Relaxed surfaces of Y2O3 (R-3)

Miller indices refer to the conventional cell with roughly a = 9.7 Å, c = 11.2 Å. A slab's termination, or an adsorbate's site, needn't be the most stable one. Unless it was free, the lattice is the bulk crystal's, which may come from another functional.

A (31-42) slab (60 O and 40 Y atoms), relaxed in r2SCAN:
100
Lattice="6.6947 0 0 -0.696 20.9933 0 0 0 26.4099" pbc="T T F"
Y 0.94 19.213 7.957
O 5.223 6.405 8.393
O 1.523 17.332 8.485
O 2.489 0.023 8.726
Y 2.491 2.226 8.693
O 0.453 2.648 8.746
O 2.189 8.297 8.745
O 5.824 18.754 8.741
Y 6.095 16.431 8.933
Y -0.023 7.902 9.035
O -0.314 14.282 9.029
O 3.672 4.047 9.089
Y 3.134 6.327 9.075
O 5.449 9.691 9.112
Y 6.034 4.478 9.186
O 3.167 12.325 9.174
Y 3.282 10.144 9.485
O 4.146 15.978 9.617
O 0.995 5.843 9.782
Y 1.147 12.941 9.934
Y 4.45 13.856 10.2
O 5.284 0.115 10.485
Y 2.332 16.71 10.534
O 2.433 2.013 10.808
O 1.546 10.769 10.776
Y 0.088 1.492 10.898
O 0.011 17.017 10.905
Y 2.519 20.765 10.933
O 2.241 14.405 10.997
Y 5.468 19.043 11.009
O 5.682 3.57 11.109
O 3.492 6.185 11.208
O -0.22 8.042 11.233
Y 6.13 10.303 11.167
O 5.936 12.47 11.173
O 3.172 18.67 11.181
Y 3.443 3.869 11.503
O 4.02 9.665 11.592
O 0.368 20.523 11.685
Y 1.275 6.616 12.029
Y 4.596 7.671 12.525
O 4.772 14.645 12.486
O 1.777 4.521 12.832
Y 2.324 10.394 12.895
O 2.002 16.585 12.914
Y -0.352 16.125 12.956
O 6.615 1.727 13.145
O 5.24 18.195 13.101
Y 6.347 3.925 13.205
O 2.44 8.013 13.237
Y 2.651 14.422 13.205
O 2.863 20.831 13.173
O 6.079 6.124 13.265
O 0.063 10.649 13.309
O 3.301 12.259 13.496
Y 5.655 12.719 13.454
Y 2.978 18.45 13.515
O 4.221 3.33 13.578
Y 1.403 0.18 13.884
O 0.53 14.199 13.924
Y 4.724 1.235 14.381
O 4.935 8.321 14.725
O 1.283 19.179 14.818
Y 2.555 3.982 14.907
O 2.507 1.666 15.202
O 2.13 10.174 15.229
O 6.062 16.374 15.237
Y 5.867 18.541 15.242
O 5.523 20.802 15.176
O 0.317 4.281 15.301
Y -0.165 9.801 15.401
O 3.061 14.439 15.413
Y 5.911 6.359 15.512
Y 2.783 8.079 15.477
O 5.292 11.827 15.505
O 3.566 5.838 15.602
O 3.757 18.075 15.633
O 0.715 7.736 15.925
Y 2.971 12.134 15.876
Y 0.853 14.988 16.21
Y 4.156 15.903 16.476
O 5.004 2.008 16.628
O 1.157 12.867 16.793
Y 2.021 18.7 16.925
Y -0.035 3.373 17.224
O 2.136 16.519 17.236
Y 2.865 1.524 17.335
O 2.327 3.803 17.321
O -0.146 19.153 17.297
O 5.617 14.563 17.38
Y 5.325 20.942 17.375
Y 5.902 12.413 17.477
O 5.546 5.202 17.664
Y 3.508 5.625 17.717
O 3.51 7.828 17.684
O 6.174 10.09 17.669
O 3.114 20.547 17.665
O 3.78 11.512 17.925
O 0.776 1.446 18.017
Y 4.363 9.631 18.453

A (22-43) slab (72 O and 48 Y atoms), relaxed in r2SCAN with the first 46 atoms held:
120
Lattice="9.3439 0 0 4.4226 15.8646 0 0 0 27.9151" pbc="T T F"
O 5.06 9.041 11.694
Y 0.959 0.635 11.802
O 8.912 2.539 11.863
O 5.88 5.722 12.009
Y 4.049 7.053 12.093
O 11.561 8.384 12.177
O 8.529 11.567 12.322
Y 7.138 13.471 12.384
O 3.037 5.065 12.492
Y 6.88 9.904 12.623
O 8.339 8.142 12.932
O 11.3 13.833 12.851
O 5.242 14.611 13.02
Y 4.963 3.85 13.114
Y 7.806 5.908 13.094
Y 3.924 12.811 13.104
O 11.95 11.012 13.188
O 4.43 1.616 13.276
O 5.892 11.789 13.357
Y 10.312 15.719 13.585
O 9.732 4.693 13.716
Y 10.054 12.152 13.824
O 8.662 14.056 13.886
O 1.208 1.374 14.031
Y 8.721 2.705 14.115
O 6.889 4.037 14.199
O 3.857 7.219 14.344
Y 11.81 9.123 14.406
O 7.709 0.717 14.514
Y 2.208 5.556 14.645
O 6.628 9.486 14.873
O 3.667 3.794 14.954
O 9.914 10.263 15.042
Y 3.134 1.56 15.116
Y 8.596 8.464 15.126
Y 4.714 15.367 15.136
O 7.278 6.664 15.21
O 4.181 13.133 15.298
O 10.564 7.441 15.379
Y 5.64 11.371 15.607
O 5.06 0.345 15.738
Y 5.382 7.804 15.846
O 3.99 9.708 15.908
O 10.302 12.89 16.053
Y 8.471 14.222 16.137
O 6.64 15.553 16.221
O 0.907 1.676 7.673
O 6.028 14.226 8.06
Y 4.481 15.651 8.054
O 3.917 4.427 8.332
O 12.599 13.884 8.541
Y 2.487 2.64 8.621
Y 2.636 6.165 8.596
O 3.869 0.888 8.926
O 6.804 6.697 8.979
O 10.174 7.286 8.976
Y 8.689 5.632 9.084
Y 4.91 12.49 9.108
O 7.435 3.841 9.207
O 4.598 10.306 9.156
Y 7.811 14.625 9.184
O 1.358 4.552 9.326
Y 5.851 8.573 9.633
Y 5.577 4.943 9.704
O 9.605 13.466 9.74
O 4.129 6.941 9.872
O 8.808 0.223 10.156
O 10.509 10.17 10.249
Y 8.8 11.446 10.179
O 6.869 12.683 10.237
Y 7.431 2.066 10.425
Y 11.546 14.229 10.437
O 7.686 9.475 10.465
O 2.219 2.314 10.889
O 3.673 12.481 10.916
O 5.48 3.101 11.042
Y 9.647 8.234 10.961
Y 3.138 10.259 11.02
Y 4.214 1.291 11.052
O 9.045 5.912 11.222
O 7.257 15.364 11.213
O 6.202 0.297 11.32
Y 1.207 4.199 11.547
O 8.535 2.849 16.35
Y 7.218 4.825 16.453
Y 6.917 1.197 16.632
O 7.424 12.273 16.552
O 2.016 5.123 16.869
O 12.785 15.36 17.031
Y 3.963 4.174 17.122
O 5.344 5.935 17.093
O 2.686 2.349 17.247
Y 9.363 11.017 17.189
Y 12.206 13.035 17.218
O 5.899 3.052 17.417
O 8.893 8.7 17.459
Y 10.387 6.955 17.574
Y 10.044 3.4 17.762
O 4.79 11.784 17.798
O 8.841 5.314 17.886
O 5.577 8.645 17.935
Y 3.645 9.82 18.033
O 11.303 11.117 17.996
O 8.36 14.359 18.373
Y 2.464 0.463 18.464
O 2.859 7.765 18.579
Y 6.617 12.721 18.588
O 6.753 0.9 19.046
O 0.606 1.596 18.992
Y 4.803 6.692 19.145
Y 7.361 8.88 19.064
O 7.858 11.007 19.078
Y 13.153 15.631 19.147
O 11.645 13.994 19.244
O 5.695 14.6 19.282
O 4.354 4.498 19.369
Y 5.434 2.647 19.51
Y 9.867 15.072 19.631
O 4.133 1.011 19.854
O 6.408 7.433 20.258

A (3-1-21) slab (48 O and 32 Y atoms), relaxed in r2SCAN with the first 31 atoms held:
80
Lattice="6.6947 0 0 0.522 14.8042 0 0 0 27.128" pbc="T T F"
O 5.813 13.858 11.494
O 4.755 9.189 11.578
Y 1.597 2.19 12.072
O 4.053 5.989 12.105
Y 0.668 12.394 12.104
O 2.735 0.301 12.306
O 3.786 3.048 12.268
Y 6.869 9.076 12.287
Y 4.924 1.158 12.501
Y 6.374 5.759 12.469
O 2.99 12.164 12.468
O 2.288 8.964 12.995
O 1.23 4.294 13.08
Y 3.98 10.399 13.377
O 6.236 10.886 13.429
O 0.101 1.761 13.699
Y 3.347 4.659 13.799
O 6.594 7.557 13.899
O 0.981 13.237 14.168
Y 3.237 13.724 14.221
O 5.465 5.024 14.518
O 4.407 0.355 14.603
Y 0.32 3.56 15.128
Y 1.771 8.161 15.097
O 4.227 11.959 15.13
Y 6.521 0.242 15.311
O 2.909 6.271 15.33
O 3.96 9.018 15.292
O 2.642 3.33 15.493
Y 5.098 7.128 15.526
Y 6.548 11.729 15.494
O 0.749 4.815 7.842
Y 3.715 7.391 7.922
O 6.891 10.67 7.97
O 0.791 1.203 8.202
Y 2.933 1.724 8.437
O 4.501 3.208 8.598
O 5.602 7.775 8.554
Y 6.687 3.168 8.941
O 3.067 9.006 9.031
Y 1.895 11.031 9.096
O 4.052 0.113 9.175
Y 0.49 6.364 9.186
Y 5.402 10.063 9.332
O 2.915 6.238 9.444
O 4.046 11.707 9.417
Y 6.786 14.719 9.525
O 2.108 2.964 10.032
O 1.551 13.145 10.071
Y 3.833 4.369 10.337
O 6.084 4.887 10.408
O 0.541 10.552 10.732
Y 3.733 13.445 10.657
O 6.415 1.633 10.88
O 0.878 7.221 11.235
Y 3.109 7.767 11.213
O 1.92 0.228 16.003
O 1.381 10.239 16.133
Y 3.63 1.617 16.319
O 5.896 2.034 16.381
O 0.305 7.632 16.778
Y 3.533 10.754 16.934
O 6.888 13.467 16.911
Y 2.915 4.838 17.317
O 0.587 4.184 17.571
O 4.629 6.31 17.62
O 5.695 11.018 17.617
Y 2.136 14.251 18.027
O 3.668 0.346 18.148
O 4.063 3.214 18.091
Y 0.449 9.455 18.066
O 3.34 12.517 18.276
Y 6.008 2.452 18.413
Y 6.767 6.235 18.408
Y 5.412 13.475 18.441
O 2.643 9.327 18.482
O 2.179 6.204 18.992
O 6.576 0.383 19.068
Y 3.757 7.666 19.1
O 5.939 8.04 19.41

A (02-21) slab (36 O and 24 Y atoms), relaxed in r2SCAN with the first 26 atoms held:
60
Lattice="9.3439 0 0 -4.4226 8.231 0 0 0 27.4867" pbc="T T F"
Y 5.462 1.27 11.547
Y 1.716 2.86 11.605
O 1.968 5.148 11.599
O -0.257 7.683 11.834
O 7.388 0.239 11.932
Y 6.13 4.757 12.042
O 0.887 0.835 12.487
O 3.536 2.107 12.626
Y 0 5.587 12.557
Y 3.214 6.417 13.071
O 6.379 2.704 13.181
O 0.257 3.491 13.279
Y 2.707 0.083 13.508
O -1.968 6.025 13.514
Y 8.304 1.672 13.566
O 4.738 5.049 13.924
O 1.318 6.003 14.309
Y 4.547 2.868 14.505
O 3.354 7.964 14.701
O 4.356 0.686 15.086
Y 0.79 4.064 15.445
Y -2.956 5.653 15.503
O -2.704 7.942 15.497
O -0.506 2.245 15.731
O 2.716 3.032 15.829
Y 1.458 7.55 15.939
O 6.675 2.208 7.792
Y 5.833 6.502 7.887
Y 6.478 0.061 8.026
O 4.53 4.885 8.07
O -1.677 5.506 8.11
Y 4.658 2.819 8.678
O 1.248 6.384 8.656
O 3.897 7.567 8.695
Y -1.486 3.551 9.197
O 4.896 0.691 9.384
O -2.692 7.803 9.36
Y 2.979 5.466 9.642
Y -0.709 6.943 9.633
O 2.88 3.279 9.768
O -0.054 2.32 10.246
O 5.957 3.2 10.395
Y -0.036 0.143 10.561
O -1.322 5.105 10.866
O 4.609 6.142 11.246
Y 9.042 0.048 16.549
O 5.558 3.549 16.458
O -1.133 4.871 16.546
Y 2.943 0.923 16.847
O 1.638 5.457 17.139
O 4.843 6.189 17.053
Y 7.409 2.767 17.294
O 7.088 0.656 17.356
Y 3.637 4.444 17.362
O -0.214 7.675 17.705
O 1.095 0.897 18.136
Y -0.153 5.659 18.23
O 2.948 3.137 18.961
O -0.538 3.573 19.044
Y 1.143 2.37 19.504

A (10-14) slab (48 O and 32 Y atoms), relaxed in r2SCAN:
80
Lattice="9.59 0 0 0 11.6956 0 0 0 26.5627" pbc="T T F"
O 3.504 1.137 7.681
Y 4.293 3.05 7.773
O 5.764 4.69 7.818
O 2.783 6.673 8.454
O 5.97 2.019 8.6
O 8.999 5.034 8.586
Y 7.309 3.689 9.027
O 6.107 7.821 8.961
Y 4.776 0.22 9.052
Y 4.78 6.083 9.159
Y 1.393 5.177 9.418
Y 8.025 6.921 9.423
O 3.455 4.077 9.557
Y 2.447 8.404 9.714
O 3.789 10.147 10.034
O 0.632 7.058 10.18
O 6.743 5.426 10.382
O 6.549 11.206 10.41
O 0.725 0.718 10.512
Y 8.752 10.925 10.684
O 7.963 8.745 10.822
Y 5.717 9.075 10.753
O 3.956 7.428 10.941
O 4.166 1.149 10.986
O 1.104 9.736 10.994
O 7.673 2.771 11.057
O 1.155 4.064 11.368
Y 3.301 3.174 11.617
Y 2.456 11.451 11.558
Y 6.253 1.213 11.963
Y 0.044 2.191 11.971
Y 0.103 8.097 12.074
Y 7.176 4.615 12.388
O 8.396 0.296 12.557
O 5.369 3.178 12.636
O 2.06 1.679 12.913
O 8.568 6.334 12.862
O 5.554 8.732 12.951
O 3.116 4.932 13.15
Y 3.891 7.104 13.124
Y 0.904 5.19 13.439
O 1.679 7.361 13.413
O 8.831 3.561 13.611
O 2.735 10.614 13.65
O 5.817 5.959 13.701
O 9.016 9.115 13.926
O 5.989 0.301 14.005
Y 7.209 7.678 14.174
Y 4.692 4.197 14.489
Y 4.751 10.102 14.592
Y 8.132 11.08 14.599
Y 1.494 9.12 14.945
Y 2.339 0.843 15.005
O 3.64 8.229 15.195
O 6.712 9.522 15.506
O 3.691 2.558 15.569
O 0.839 4.866 15.622
O 0.629 11.144 15.577
O 6.422 3.548 15.741
Y 8.668 3.218 15.809
Y 5.633 1.368 15.879
O 4.07 11.575 16.05
O 7.836 1.087 16.153
O 7.642 6.867 16.181
O 4.163 5.235 16.383
O 1.006 2.146 16.528
Y 2.348 3.889 16.849
O 1.34 8.216 17.005
Y 6.36 5.372 17.139
Y 3.402 7.116 17.144
Y 0.015 6.21 17.404
Y 0.019 0.378 17.511
Y 7.076 8.604 17.536
O 8.278 4.472 17.601
O 5.386 7.259 17.977
O 8.415 10.274 17.963
O 2.012 5.62 18.108
O 8.621 7.604 18.745
Y 0.502 9.243 18.79
O 1.291 11.156 18.881

A (01-15) slab (60 O and 40 Y atoms), relaxed in r2SCAN with the first 39 atoms held:
100
Lattice="9.59 0 0 4.795 14.3445 0 0 0 26.9993" pbc="T T F"
O 5.429 2.757 11.418
Y 13.483 12.485 11.74
O 11.257 12.822 11.72
O 8.791 3.52 11.917
Y 6.255 0.755 12.035
O 10.762 9.066 12.035
O 8.556 11.763 12.008
O 1.971 1.561 12.45
Y 4.795 4.646 12.424
O 7.619 7.731 12.398
Y 7.157 10.044 12.403
Y 7.228 13.592 12.444
O 8.418 0.226 12.813
Y 3.335 8.537 12.813
O 5.829 11.874 12.84
O 10.389 5.773 12.93
O 12.718 10.815 13.128
Y 10.492 11.152 13.108
O 4.161 6.535 13.429
Y 9.59 7.811 13.513
O 5.429 9.087 13.597
Y 8.688 4.47 13.919
O 6.462 4.808 13.899
O 8.791 9.85 14.096
O 5.967 1.052 14.214
O 3.761 3.749 14.187
Y 6.255 7.085 14.214
Y 2.362 2.03 14.582
Y 2.433 5.578 14.623
O 11.561 7.891 14.629
Y 4.795 10.976 14.603
O 7.619 14.062 14.577
Y 8.13 0.523 14.992
O 10.624 3.859 15.019
O 8.418 6.556 14.991
O 10.389 12.103 15.109
O 7.923 2.8 15.306
Y 5.697 3.138 15.287
O 13.751 12.866 15.608
O 13.489 13.487 7.661
O 6.012 10.712 7.788
Y 9.523 6.275 8.084
O 12.349 9.543 8.147
Y 7.359 0.82 8.24
O 6.936 2.93 8.161
Y 12.058 11.75 8.216
O 10.814 13.548 8.529
Y 7.966 10.317 8.619
O 5.542 7.383 8.706
O 8.945 8.13 8.765
Y 5.647 12.738 8.759
Y 4.773 9.414 8.996
O 7.777 12.417 8.983
O 11.268 6.386 9.153
O 10.167 10.789 9.24
Y 3.957 6.253 9.645
O 8.594 5.429 9.692
Y 11.034 8.826 9.788
O 4.019 11.509 9.755
O 1.255 2.753 9.996
Y 7.124 3.613 10.14
Y 9.55 12.764 10.163
O 7.646 1.326 10.296
Y 7.179 7.236 10.27
O 6.792 9.495 10.267
O 3.532 8.148 10.604
O 5.847 5.517 10.658
O 5.568 13.789 10.737
Y 3.231 2.244 10.793
O 3.126 4.557 10.943
Y 10.479 4.754 10.937
O 4.118 0.27 11.195
Y 9.59 1.468 11.35
Y 9.621 14.136 15.791
O 0.644 1.075 15.865
O 6.448 11.11 16.044
Y 6.381 13.36 16.23
O 3.961 1.824 16.258
O 3.764 10.115 16.32
Y 8.721 10.749 16.32
O 6.043 7.231 16.405
Y 11.952 11.957 16.643
O 2.834 5.996 16.721
O 11.593 14.153 16.717
Y 9.557 3.04 16.808
Y 11.886 8.482 16.916
Y 8.386 6.962 17.126
O 8.312 12.897 17.067
O 5.375 4.051 17.211
O 10.696 10.305 17.212
Y 5.677 9.265 17.267
O 7.813 9.071 17.48
O 9.027 4.914 17.781
Y 4.679 6.073 17.829
O 1.745 3.19 17.995
O 10.333 7.342 17.951
Y 3.814 2.933 18.185
O 4.125 8.137 18.278
Y 11.112 5.401 18.465
O 3.545 4.843 19.232

A (10-11) slab (24 O and 16 Y atoms), relaxed in r2SCAN with the first 15 atoms held:
40
Lattice="6.6947 0 0 -0.174 6.6925 0 0 0 28.1294" pbc="T T F"
Y 2.999 3.078 11.678
Y -0.028 4.75 12.102
O 2.294 5.178 12.154
O 0.882 2.585 12.315
O 5.54 6.594 12.898
Y 3.458 0.062 13.361
O 3.438 2.384 13.789
O 6.447 4.228 14.34
Y 1.249 2.574 14.648
O 1.766 0.331 14.821
Y 6.173 6.335 15.023
O 4.059 5.647 15.224
Y 4.576 3.404 15.398
O 6.072 1.75 15.705
O 2.387 3.594 16.256
O 6.536 4.292 7.649
O 1.863 0.668 8.105
Y 1.219 2.724 8.181
Y 6.372 6.395 8.315
O 4.387 5.743 8.808
Y 4.764 3.63 8.894
O 6.112 1.837 8.965
O 2.582 3.701 9.468
Y 2.588 6.2 9.931
O 0.295 6.223 10.364
O 5.145 3.549 11.012
O 3.71 1.024 11.139
Y 6.026 1.348 11.304
Y 2.381 5.874 16.733
O 0.131 6.06 17.081
O 4.917 3.449 17.641
O 3.585 0.762 17.823
Y 5.882 1.265 17.992
Y 2.825 2.891 18.545
Y 6.529 4.599 18.688
O 0.672 2.533 18.787
O 2.128 5.066 18.878
O 5.431 6.253 19.559
Y 3.397 6.635 19.918
O 3.559 1.955 20.292
